Relaxed structures from a DFT study of CH3CCHC(CH3)O adsorbed on Co/Si-terminated CoSi(100)

They can include metastable forms and reference structures, such as a clean host or a free molecule. Learned potentials proposed many of the starting structures, and made any amorphous part.

A slab (C5Co48H7OSi48), relaxed in rev-vdW-DF2 with the first 48 atoms held:
109
Lattice="12.4992 0 0 -3.1248 9.3744 0 0 0 25" pbc="T T F"
Co 0 2.219 6
Co 6.25 2.219 6
Co 3.125 5.344 6
Co 9.374 5.344 6
Co 0 8.469 6
Co 6.25 8.469 6
Si 0.983 0 6.055
Si 7.232 0 6.055
Si 4.107 3.125 6.055
Si 10.357 3.125 6.055
Si 0.983 6.25 6.055
Si 7.232 6.25 6.055
Si 4.687 0.58 6.874
Si 10.937 0.58 6.874
Co 2.468 1.562 6.929
Co 8.718 1.562 6.929
Si 1.562 3.704 6.874
Si 7.812 3.704 6.874
Co -0.657 4.687 6.929
Co 5.593 4.687 6.929
Si -1.562 6.829 6.874
Si 4.687 6.829 6.874
Co 2.468 7.812 6.929
Co 8.718 7.812 6.929
Co 4.687 2.468 8.21
Co 10.937 2.468 8.21
Co 1.562 5.593 8.21
Co 7.812 5.593 8.21
Co -1.562 8.718 8.21
Co 4.687 8.718 8.21
Si 0.58 1.562 8.264
Si 6.829 1.562 8.264
Si 3.704 4.687 8.264
Si 9.954 4.687 8.264
Si 0.58 7.812 8.264
Si 6.829 7.812 8.264
Co 5.344 0 9.139
Co 11.594 0 9.139
Si 3.125 0.983 9.084
Si 9.374 0.983 9.084
Co 2.219 3.125 9.139
Co 8.469 3.125 9.139
Si 0 4.107 9.084
Si 6.25 4.107 9.084
Co -0.906 6.25 9.139
Co 5.344 6.25 9.139
Si 3.125 7.232 9.084
Si 9.374 7.232 9.084
Co 0.017 2.212 10.423
Co 6.267 2.231 10.428
Co 3.141 5.343 10.422
Co 9.369 5.345 10.43
Co 0.003 8.464 10.421
Co 6.261 8.467 10.421
Si 7.233 0.006 10.479
Si 4.11 3.13 10.485
Si 10.361 3.124 10.482
Si 7.225 6.235 10.532
Si 0.988 6.251 10.488
Si -2.153 9.364 10.509
Si 4.691 0.555 11.297
Si 10.946 0.583 11.286
Co 2.478 1.53 11.31
Co 8.729 1.552 11.309
Si 1.577 3.693 11.294
Si 7.823 3.702 11.316
Co -0.624 4.656 11.286
Si -1.551 6.817 11.29
Si 4.696 6.828 11.307
Co 2.483 7.788 11.309
Co 5.619 4.671 11.367
Co 8.727 7.746 11.392
Co 4.71 2.45 12.577
Co 11 2.524 12.599
Co 1.626 5.621 12.601
Co -1.529 8.72 12.628
Co 4.709 8.762 12.59
Si 3.737 4.702 12.791
Si 10.003 4.681 12.77
Co 7.845 5.529 12.754
Si 0.61 7.8 12.847
Si 6.811 7.862 12.772
Si 6.857 1.534 12.851
Si 0.624 1.556 12.877
Co 11.566 0.003 13.346
Co 2.236 3.086 13.388
Co 8.473 3.058 13.434
Co -0.872 6.183 13.367
Co 2.205 9.318 13.417
Si 3.203 0.935 13.465
Si 9.475 0.968 13.453
Si 6.256 3.903 13.52
Si 0.121 4.069 13.454
Co 5.353 6.259 13.496
Si 3.229 7.215 13.485
Si 9.528 7.183 13.573
C 7.981 5.789 14.857
C 5.662 4.879 15.014
O 8.753 6.972 15.083
C 6.546 5.964 15.222
H 8.282 3.625 15.351
H 3.752 3.973 15.541
H 9.752 4.681 15.502
C 8.663 4.649 15.63
C 4.584 4.532 16.003
H 6.346 6.715 16.003
H 4.168 5.438 16.474
H 8.44 4.743 16.71
H 4.999 3.893 16.802

A slab (C5Co48H7OSi48), relaxed in rev-vdW-DF2 with the first 48 atoms held:
109
Lattice="12.4992 0 0 -3.1248 9.3744 0 0 0 25" pbc="T T F"
Co 0 2.219 6
Co 6.25 2.219 6
Co 3.125 5.344 6
Co 9.374 5.344 6
Co 0 8.469 6
Co 6.25 8.469 6
Si 0.983 0 6.055
Si 7.232 0 6.055
Si 4.107 3.125 6.055
Si 10.357 3.125 6.055
Si 0.983 6.25 6.055
Si 7.232 6.25 6.055
Si 4.687 0.58 6.874
Si 10.937 0.58 6.874
Co 2.468 1.562 6.929
Co 8.718 1.562 6.929
Si 1.562 3.704 6.874
Si 7.812 3.704 6.874
Co -0.657 4.687 6.929
Co 5.593 4.687 6.929
Si -1.562 6.829 6.874
Si 4.687 6.829 6.874
Co 2.468 7.812 6.929
Co 8.718 7.812 6.929
Co 4.687 2.468 8.21
Co 10.937 2.468 8.21
Co 1.562 5.593 8.21
Co 7.812 5.593 8.21
Co -1.562 8.718 8.21
Co 4.687 8.718 8.21
Si 0.58 1.562 8.264
Si 6.829 1.562 8.264
Si 3.704 4.687 8.264
Si 9.954 4.687 8.264
Si 0.58 7.812 8.264
Si 6.829 7.812 8.264
Co 5.344 0 9.139
Co 11.594 0 9.139
Si 3.125 0.983 9.084
Si 9.374 0.983 9.084
Co 2.219 3.125 9.139
Co 8.469 3.125 9.139
Si 0 4.107 9.084
Si 6.25 4.107 9.084
Co -0.906 6.25 9.139
Co 5.344 6.25 9.139
Si 3.125 7.232 9.084
Si 9.374 7.232 9.084
Co 0.015 2.23 10.432
Co 6.263 2.219 10.423
Co 3.135 5.342 10.421
Co 9.392 5.35 10.426
Co 0.015 8.459 10.42
Co 6.258 8.468 10.426
Si 7.231 0.002 10.493
Si 4.108 3.124 10.492
Si 10.364 3.136 10.498
Si 0.976 6.247 10.498
Si 7.233 6.254 10.491
Si -2.143 9.359 10.491
Si 4.697 0.564 11.297
Si 10.938 0.59 11.289
Co 2.489 1.512 11.3
Co 8.734 1.549 11.3
Si 1.578 3.687 11.299
Si 7.814 3.703 11.295
Co 5.609 4.665 11.307
Si -1.544 6.805 11.332
Si 4.689 6.822 11.302
Co 2.479 7.783 11.312
Co 8.721 7.793 11.313
Co -0.643 4.675 11.389
Co 4.745 2.483 12.6
Co 10.989 2.509 12.619
Co 1.583 5.591 12.597
Co 7.866 5.631 12.604
Co -1.542 8.683 12.599
Co 4.725 8.747 12.611
Si 6.868 1.554 12.848
Si 3.73 4.681 12.842
Si 9.978 4.711 12.788
Si 6.845 7.81 12.835
Si 0.632 1.519 12.856
Si 0.603 7.787 12.867
Si 3.229 0.908 13.449
Si 9.459 0.972 13.448
Co 2.278 3.033 13.357
Co 8.464 3.095 13.393
Co 5.336 6.202 13.406
Co 2.218 9.322 13.401
Co 8.434 9.365 13.364
Si 6.353 4.081 13.462
Si 3.214 7.191 13.463
Si 0.147 3.911 13.581
Co -0.912 6.237 13.623
Si 9.371 7.24 13.585
C -0.143 4.944 15.11
H 10.168 4.719 15.288
O 9.357 7.102 15.306
C -1.475 5.405 15.367
C -1.789 6.792 15.503
H 1.928 4.696 15.674
H -1.267 8.832 15.864
C 1.041 5.261 16
H 1.332 6.321 16.019
C -1.078 7.841 16.301
H 0.001 7.679 16.373
H 0.8 4.962 17.035
H -1.505 7.839 17.32

A slab (C5Co48H7OSi48), relaxed in rev-vdW-DF2 with the first 48 atoms held:
109
Lattice="12.4992 0 0 -3.1248 9.3744 0 0 0 25" pbc="T T F"
Co 0 2.219 6
Co 6.25 2.219 6
Co 3.125 5.344 6
Co 9.374 5.344 6
Co 0 8.469 6
Co 6.25 8.469 6
Si 0.983 0 6.055
Si 7.232 0 6.055
Si 4.107 3.125 6.055
Si 10.357 3.125 6.055
Si 0.983 6.25 6.055
Si 7.232 6.25 6.055
Si 4.687 0.58 6.874
Si 10.937 0.58 6.874
Co 2.468 1.562 6.929
Co 8.718 1.562 6.929
Si 1.562 3.704 6.874
Si 7.812 3.704 6.874
Co -0.657 4.687 6.929
Co 5.593 4.687 6.929
Si -1.562 6.829 6.874
Si 4.687 6.829 6.874
Co 2.468 7.812 6.929
Co 8.718 7.812 6.929
Co 4.687 2.468 8.21
Co 10.937 2.468 8.21
Co 1.562 5.593 8.21
Co 7.812 5.593 8.21
Co -1.562 8.718 8.21
Co 4.687 8.718 8.21
Si 0.58 1.562 8.264
Si 6.829 1.562 8.264
Si 3.704 4.687 8.264
Si 9.954 4.687 8.264
Si 0.58 7.812 8.264
Si 6.829 7.812 8.264
Co 5.344 0 9.139
Co 11.594 0 9.139
Si 3.125 0.983 9.084
Si 9.374 0.983 9.084
Co 2.219 3.125 9.139
Co 8.469 3.125 9.139
Si 0 4.107 9.084
Si 6.25 4.107 9.084
Co -0.906 6.25 9.139
Co 5.344 6.25 9.139
Si 3.125 7.232 9.084
Si 9.374 7.232 9.084
Co 0.028 2.216 10.404
Co 6.26 2.225 10.427
Co 3.129 5.342 10.431
Co 9.379 5.336 10.417
Co 0.019 8.464 10.42
Co 6.264 8.477 10.426
Si 0.99 -0.001 10.485
Si 7.238 0.014 10.502
Si 4.106 3.13 10.497
Si 10.357 3.113 10.488
Si 0.979 6.239 10.516
Si 7.225 6.25 10.479
Si 4.696 0.572 11.298
Si 10.949 0.555 11.288
Co 2.494 1.534 11.303
Si 1.569 3.692 11.308
Si 7.816 3.7 11.329
Co -0.635 4.63 11.344
Co 5.599 4.673 11.316
Si -1.545 6.821 11.278
Si 4.688 6.828 11.304
Co 2.483 7.786 11.315
Co 8.733 7.782 11.288
Co 8.723 1.563 11.383
Co 10.974 2.414 12.55
Co 4.742 2.5 12.614
Co 7.83 5.638 12.593
Co -1.498 8.736 12.593
Co 4.743 8.746 12.611
Si 9.938 4.699 12.721
Co 1.596 5.594 12.65
Si 0.621 1.542 12.805
Si 6.867 1.593 12.816
Si 6.85 7.811 12.85
Si 3.725 4.67 12.853
Si 0.624 7.792 12.89
Co 2.205 3.068 13.41
Co -0.925 6.203 13.365
Co 5.32 6.217 13.423
Si 9.474 7.19 13.416
Co 2.227 9.343 13.393
Co 8.509 9.295 13.373
Si 3.235 0.948 13.463
Si 6.32 4.116 13.499
Si 3.212 7.21 13.467
Si 9.523 0.893 13.589
Co 8.44 3.176 13.581
Si 0.077 4.035 13.589
O -0.932 3.246 14.915
C 8.775 1.782 15.078
H 7.124 0.378 15.38
H -1.569 5.786 15.424
C 10.49 3.713 15.534
C 9.257 3.031 15.608
C 7.699 1.139 15.931
C 10.672 5.024 16.211
H 6.991 1.891 16.323
H 8.582 3.494 16.339
H 9.776 5.372 16.739
H 8.166 0.63 16.792
H -0.962 4.99 16.891

A slab (C5Co48H7OSi48), relaxed in rev-vdW-DF2 with the first 48 atoms held:
109
Lattice="12.4992 0 0 -3.1248 9.3744 0 0 0 25" pbc="T T F"
Co 0 2.219 6
Co 6.25 2.219 6
Co 3.125 5.344 6
Co 9.374 5.344 6
Co 0 8.469 6
Co 6.25 8.469 6
Si 0.983 0 6.055
Si 7.232 0 6.055
Si 4.107 3.125 6.055
Si 10.357 3.125 6.055
Si 0.983 6.25 6.055
Si 7.232 6.25 6.055
Si 4.687 0.58 6.874
Si 10.937 0.58 6.874
Co 2.468 1.562 6.929
Co 8.718 1.562 6.929
Si 1.562 3.704 6.874
Si 7.812 3.704 6.874
Co -0.657 4.687 6.929
Co 5.593 4.687 6.929
Si -1.562 6.829 6.874
Si 4.687 6.829 6.874
Co 2.468 7.812 6.929
Co 8.718 7.812 6.929
Co 4.687 2.468 8.21
Co 10.937 2.468 8.21
Co 1.562 5.593 8.21
Co 7.812 5.593 8.21
Co -1.562 8.718 8.21
Co 4.687 8.718 8.21
Si 0.58 1.562 8.264
Si 6.829 1.562 8.264
Si 3.704 4.687 8.264
Si 9.954 4.687 8.264
Si 0.58 7.812 8.264
Si 6.829 7.812 8.264
Co 5.344 0 9.139
Co 11.594 0 9.139
Si 3.125 0.983 9.084
Si 9.374 0.983 9.084
Co 2.219 3.125 9.139
Co 8.469 3.125 9.139
Si 0 4.107 9.084
Si 6.25 4.107 9.084
Co -0.906 6.25 9.139
Co 5.344 6.25 9.139
Si 3.125 7.232 9.084
Si 9.374 7.232 9.084
Co 0.013 2.219 10.425
Co 6.272 2.237 10.426
Co 3.132 5.344 10.423
Co 9.39 5.338 10.422
Co 0.007 8.463 10.426
Co 6.263 8.468 10.416
Si 4.117 3.134 10.489
Si 10.359 3.124 10.496
Si 0.982 6.25 10.5
Si 7.228 6.238 10.504
Si -2.144 9.371 10.497
Si 4.104 9.373 10.488
Si 4.694 0.567 11.289
Si 10.948 0.568 11.296
Co 2.477 1.541 11.303
Co 8.733 1.529 11.307
Si 1.566 3.702 11.3
Si 7.833 3.685 11.312
Co -0.634 4.661 11.316
Si -1.559 6.815 11.309
Si 4.684 6.829 11.296
Co 2.47 7.787 11.314
Co 8.734 7.775 11.306
Co 5.615 4.678 11.387
Co 4.743 2.47 12.575
Co 10.99 2.483 12.611
Co 1.618 5.634 12.632
Co 7.853 5.572 12.614
Co -1.524 8.732 12.618
Co 4.698 8.711 12.586
Si 3.722 4.709 12.762
Si 9.98 4.664 12.849
Si 0.604 7.788 12.849
Si 6.855 7.789 12.813
Si 0.618 1.545 12.868
Si 6.86 1.541 12.862
Si 3.218 0.943 13.435
Si 9.47 0.911 13.442
Co 8.493 3.044 13.411
Co 2.229 3.085 13.396
Co -0.917 6.19 13.419
Co 2.205 9.325 13.385
Co 8.459 9.315 13.395
Si 0.112 4.072 13.47
Co 5.34 6.23 13.464
Si 9.45 7.18 13.471
Si 6.374 4.011 13.63
Si 3.195 7.198 13.647
C 5.285 4.782 14.984
H 3.763 3.211 15.203
O 3.397 7.071 15.405
C 5.66 6.094 15.479
C 4.161 4.093 15.736
H 6.7 6.33 15.726
C 4.74 7.149 15.651
H 4.729 9.287 15.774
H 3.334 4.775 15.983
C 5.154 8.423 16.307
H 6.245 8.523 16.374
H 4.583 3.718 16.687
H 4.729 8.433 17.327

A slab (C5Co48H7OSi48), relaxed in rev-vdW-DF2 with the first 48 atoms held:
109
Lattice="12.4992 0 0 -3.1248 9.3744 0 0 0 25" pbc="T T F"
Co 0 2.219 6
Co 6.25 2.219 6
Co 3.125 5.344 6
Co 9.374 5.344 6
Co 0 8.469 6
Co 6.25 8.469 6
Si 0.983 0 6.055
Si 7.232 0 6.055
Si 4.107 3.125 6.055
Si 10.357 3.125 6.055
Si 0.983 6.25 6.055
Si 7.232 6.25 6.055
Si 4.687 0.58 6.874
Si 10.937 0.58 6.874
Co 2.468 1.562 6.929
Co 8.718 1.562 6.929
Si 1.562 3.704 6.874
Si 7.812 3.704 6.874
Co -0.657 4.687 6.929
Co 5.593 4.687 6.929
Si -1.562 6.829 6.874
Si 4.687 6.829 6.874
Co 2.468 7.812 6.929
Co 8.718 7.812 6.929
Co 4.687 2.468 8.21
Co 10.937 2.468 8.21
Co 1.562 5.593 8.21
Co 7.812 5.593 8.21
Co -1.562 8.718 8.21
Co 4.687 8.718 8.21
Si 0.58 1.562 8.264
Si 6.829 1.562 8.264
Si 3.704 4.687 8.264
Si 9.954 4.687 8.264
Si 0.58 7.812 8.264
Si 6.829 7.812 8.264
Co 5.344 0 9.139
Co 11.594 0 9.139
Si 3.125 0.983 9.084
Si 9.374 0.983 9.084
Co 2.219 3.125 9.139
Co 8.469 3.125 9.139
Si 0 4.107 9.084
Si 6.25 4.107 9.084
Co -0.906 6.25 9.139
Co 5.344 6.25 9.139
Si 3.125 7.232 9.084
Si 9.374 7.232 9.084
Co 0.016 2.223 10.419
Co 6.266 2.216 10.421
Co 3.136 5.341 10.424
Co 9.387 5.337 10.428
Co 0.011 8.478 10.431
Co 6.259 8.466 10.425
Si 0.985 0.009 10.495
Si 4.109 3.126 10.485
Si 10.362 3.121 10.494
Si 0.979 6.241 10.502
Si 7.232 6.249 10.489
Si 4.107 9.372 10.495
Si 4.7 0.565 11.302
Si 10.943 0.568 11.301
Co 8.734 1.535 11.311
Co 2.47 1.573 11.344
Si 1.586 3.693 11.306
Si 7.819 3.693 11.303
Co 5.61 4.659 11.303
Si -1.556 6.829 11.291
Si 4.691 6.817 11.304
Co 2.482 7.778 11.313
Co 8.731 7.79 11.303
Co -0.629 4.639 11.352
Co 4.741 2.479 12.585
Co 10.999 2.472 12.596
Co 1.593 5.572 12.617
Co 7.851 5.62 12.606
Co 4.727 8.733 12.614
Co -1.517 8.763 12.615
Si 6.863 1.546 12.846
Si 3.728 4.649 12.826
Si 9.967 4.672 12.799
Si 6.851 7.795 12.845
Si 0.621 1.559 12.871
Si 0.618 7.787 12.857
Co 8.466 3.075 13.412
Co -0.918 6.221 13.351
Co 5.326 6.189 13.408
Si 9.473 7.2 13.447
Co 2.219 9.317 13.406
Co 8.464 9.319 13.402
Si 3.229 0.926 13.469
Si 9.474 0.948 13.471
Si 6.345 4.071 13.463
Si 3.209 7.172 13.473
Co 2.267 3.034 13.6
Si 0.143 4.039 13.582
O -0.539 3.884 15.18
C 2.385 3.161 15.459
H 4.463 2.519 15.639
H 4.198 4.244 15.806
C 3.765 3.258 16.062
C 0.018 3.444 16.29
C 1.364 3.141 16.43
H 10.735 2.672 17.153
H 3.756 3.174 17.162
C -0.947 3.36 17.426
H 1.66 2.925 17.463
H -1.408 4.344 17.606
H -0.466 3.007 18.345
